Relaxed crystal structures

K4PbI6 (R-3c), relaxed in r2SCAN+rVV10:
{"group": "R-3c", "cell": {"a": 13.887, "c": 16.723}, "sites": [["K", "6a", 0, 0, 0.25], ["K", "18e", 0.3895, 0, 0.25], ["Pb", "6b", 0, 0, 0], ["I", "36f", 0.0359, 0.2028, 0.3891]]}

K4PbF6 (R-3c), relaxed in r2SCAN+rVV10:
{"group": "R-3c", "cell": {"a": 10.454, "c": 13.051}, "sites": [["K", "6a", 0, 0, 0.25], ["K", "18e", 0.3611, 0, 0.25], ["Pb", "6b", 0, 0, 0], ["F", "36f", 0.0287, 0.1965, 0.3895]]}

K2PbTi2O6 (I4/mmm), relaxed in r2SCAN+rVV10:
{"group": "I4/mmm", "cell": {"a": 3.855, "c": 21.511}, "sites": [["Pb", "2a", 0, 0, 0], ["K", "4e", 0, 0, 0.1904], ["Ti", "4e", 0, 0, 0.603], ["O", "8g", 0, 0.5, 0.0811], ["O", "4e", 0, 0, 0.6832]]}

K3TlTiO2F4 (I4mm), relaxed in r2SCAN+rVV10:
{"group": "I4mm", "cell": {"a": 3.845, "c": 24.164}, "sites": [["Ti", "2a", 0, 0, 0], ["O", "4b", 0, 0.5, 0.0001], ["F", "2a", 0, 0, 0.0841], ["K", "2a", 0, 0, 0.1921], ["F", "2a", 0, 0, 0.3009], ["K", "2a", 0, 0, 0.4174], ["K", "2a", 0, 0, 0.5805], ["F", "2a", 0, 0, 0.6917], ["Tl", "2a", 0, 0, 0.8017], ["F", "2a", 0, 0, 0.9169]]}

K3TlTiO2F4 (I4mm), relaxed in r2SCAN+rVV10:
{"group": "I4mm", "cell": {"a": 3.854, "c": 24.415}, "sites": [["Ti", "2a", 0, 0, 0], ["O", "4b", 0, 0.5, 0.0004], ["F", "2a", 0, 0, 0.0813], ["K", "2a", 0, 0, 0.199], ["F", "2a", 0, 0, 0.3105], ["K", "2a", 0, 0, 0.4181], ["Tl", "2a", 0, 0, 0.5847], ["F", "2a", 0, 0, 0.7063], ["K", "2a", 0, 0, 0.8087], ["F", "2a", 0, 0, 0.9179]]}

K3TlTiO2F4 (Cm), relaxed in r2SCAN+rVV10:
{"group": "Cm", "cell": {"a": 5.487, "b": 5.474, "c": 12.443, "beta": 102.07}, "sites": [["Ti", "2a", 0.018, 0, 0], ["O", "4b", 0.2368, 0.2499, 0.0006], ["F", "2a", 0.0708, 0, 0.163], ["K", "2a", 0.2115, 0, 0.3976], ["F", "2a", 0.3181, 0, 0.6202], ["K", "2a", 0.4228, 0, 0.8359], ["Tl", "2a", 0.5856, 0, 0.1696], ["F", "2a", 0.7212, 0, 0.4117], ["K", "2a", 0.8166, 0, 0.6171], ["F", "2a", 0.9163, 0, 0.8355]]}

K3TlSnO2F4 (Aea2), relaxed in r2SCAN+rVV10:
{"group": "Aea2", "cell": {"a": 5.575, "b": 5.575, "c": 24.698}, "sites": [["Sn", "4a", 0, 0, 0], ["O", "8b", 0.2936, 0.2064, 0.0005], ["F", "4a", 0, 0, 0.0851], ["K", "4a", 0, 0, 0.1988], ["F", "4a", 0, 0, 0.3084], ["K", "4a", 0, 0, 0.414], ["Tl", "4a", 0, 0, 0.5865], ["F", "4a", 0, 0, 0.7061], ["K", "4a", 0, 0, 0.8065], ["F", "4a", 0, 0, 0.9141]]}

K3TlTaO3F3 (I4mm), relaxed in r2SCAN+rVV10:
{"group": "I4mm", "cell": {"a": 3.922, "c": 24.567}, "sites": [["Ta", "2a", 0, 0, 0.991], ["O", "4b", 0, 0.5, 0.0007], ["F", "2a", 0, 0, 0.0812], ["K", "2a", 0, 0, 0.1956], ["F", "2a", 0, 0, 0.303], ["K", "2a", 0, 0, 0.4076], ["Tl", "2a", 0, 0, 0.5871], ["F", "2a", 0, 0, 0.7016], ["K", "2a", 0, 0, 0.8044], ["O", "2a", 0, 0, 0.9166]]}

K3TlNbO3F3 (I4mm), relaxed in r2SCAN+rVV10:
{"group": "I4mm", "cell": {"a": 3.928, "c": 24.532}, "sites": [["Nb", "2a", 0, 0, 0.99], ["O", "4b", 0, 0.5, -0.0003], ["F", "2a", 0, 0, 0.0814], ["K", "2a", 0, 0, 0.1944], ["F", "2a", 0, 0, 0.3028], ["K", "2a", 0, 0, 0.4076], ["Tl", "2a", 0, 0, 0.5861], ["F", "2a", 0, 0, 0.7009], ["K", "2a", 0, 0, 0.8033], ["O", "2a", 0, 0, 0.9159]]}

K3TlNbO3F3 (Aem2), relaxed in r2SCAN+rVV10:
{"group": "Aem2", "cell": {"a": 5.576, "b": 5.525, "c": 24.247}, "sites": [["K", "4c", 0.246, 0.25, 0], ["K", "4c", 0.2474, 0.25, 0.2185], ["K", "4c", 0.2501, 0.25, 0.3925], ["Tl", "4c", 0.2679, 0.25, 0.6078], ["Nb", "4c", 0.2502, 0.25, 0.8114], ["O", "4a", 0, 0, 0.3017], ["O", "4b", 0.5, 0, 0.3014], ["O", "4c", 0.2505, 0.25, 0.8867], ["F", "4c", 0.1682, 0.25, 0.1072], ["F", "4c", 0.2478, 0.25, 0.4987], ["F", "4c", 0.2479, 0.25, 0.719]]}

K3TlNbO3F3 (Amm2), relaxed in r2SCAN+rVV10:
{"group": "Amm2", "cell": {"a": 5.548, "b": 5.548, "c": 24.448}, "sites": [["Nb", "2a", 0, 0, 0.99], ["F", "2a", 0, 0, 0.0822], ["K", "2a", 0, 0, 0.1916], ["F", "2a", 0, 0, 0.3], ["K", "2a", 0, 0, 0.4067], ["Tl", "2a", 0, 0, 0.5848], ["F", "2a", 0, 0, 0.7009], ["K", "2a", 0, 0, 0.803], ["O", "2a", 0, 0, 0.9155], ["Nb", "2b", 0.5, 0, 0.4903], ["F", "2b", 0.5, 0, 0.5824], ["K", "2b", 0.5, 0, 0.6917], ["F", "2b", 0.5, 0, 0.8], ["K", "2b", 0.5, 0, 0.9065], ["K", "2b", 0.5, 0, 0.0817], ["F", "2b", 0.5, 0, 0.1896], ["Tl", "2b", 0.5, 0, 0.2977], ["O", "2b", 0.5, 0, 0.4159], ["O", "8f", 0.2498, 0.25, 0]]}

K6Tl2TaNbO6F6 (Amm2), relaxed in r2SCAN+rVV10:
{"group": "Amm2", "cell": {"a": 5.546, "b": 5.545, "c": 24.448}, "sites": [["Nb", "2a", 0, 0, 0.99], ["F", "2a", 0, 0, 0.0823], ["K", "2a", 0, 0, 0.1919], ["F", "2a", 0, 0, 0.3], ["K", "2a", 0, 0, 0.4064], ["Tl", "2a", 0, 0, 0.5849], ["F", "2a", 0, 0, 0.7008], ["K", "2a", 0, 0, 0.8031], ["O", "2a", 0, 0, 0.9156], ["Ta", "2b", 0.5, 0, 0.4905], ["F", "2b", 0.5, 0, 0.5813], ["K", "2b", 0.5, 0, 0.6918], ["F", "2b", 0.5, 0, 0.7998], ["K", "2b", 0.5, 0, 0.9062], ["K", "2b", 0.5, 0, 0.0818], ["F", "2b", 0.5, 0, 0.1892], ["Tl", "2b", 0.5, 0, 0.2985], ["O", "2b", 0.5, 0, 0.4156], ["O", "8f", 0.25, 0.2502, 0]]}

K3TlNbO3F3 (P4mm), relaxed in r2SCAN+rVV10:
{"group": "P4mm", "cell": {"a": 3.922, "c": 24.261}, "sites": [["Nb", "1a", 0, 0, 0.9909], ["O", "2c", 0.5, 0, 0.0002], ["O", "1a", 0, 0, 0.0875], ["K", "1b", 0.5, 0.5, 0.0803], ["Nb", "1a", 0, 0, 0.1629], ["O", "2c", 0.5, 0, 0.1729], ["F", "1a", 0, 0, 0.2548], ["K", "1b", 0.5, 0.5, 0.2552], ["Tl", "1a", 0, 0, 0.367], ["F", "1b", 0.5, 0.5, 0.3668], ["K", "1b", 0.5, 0.5, 0.475], ["F", "1a", 0, 0, 0.4774], ["K", "1a", 0, 0, 0.5847], ["F", "1b", 0.5, 0.5, 0.5816], ["Tl", "1b", 0.5, 0.5, 0.6931], ["F", "1a", 0, 0, 0.694], ["K", "1a", 0, 0, 0.8026], ["F", "1b", 0.5, 0.5, 0.8033], ["K", "1b", 0.5, 0.5, 0.9096], ["O", "1a", 0, 0, 0.9156]]}

K3TlNbO3F3 (R3c), relaxed in r2SCAN+rVV10:
{"group": "R3c", "cell": {"a": 10.042, "c": 13.436}, "sites": [["Nb", "6a", 0, 0, 0.475], ["Tl", "6a", 0, 0, 0.2425], ["K", "18b", 0.3535, -0.0038, 0.2491], ["O", "18b", 0.021, 0.1728, 0.4124], ["F", "18b", -0.0203, -0.1691, 0.5863]]}
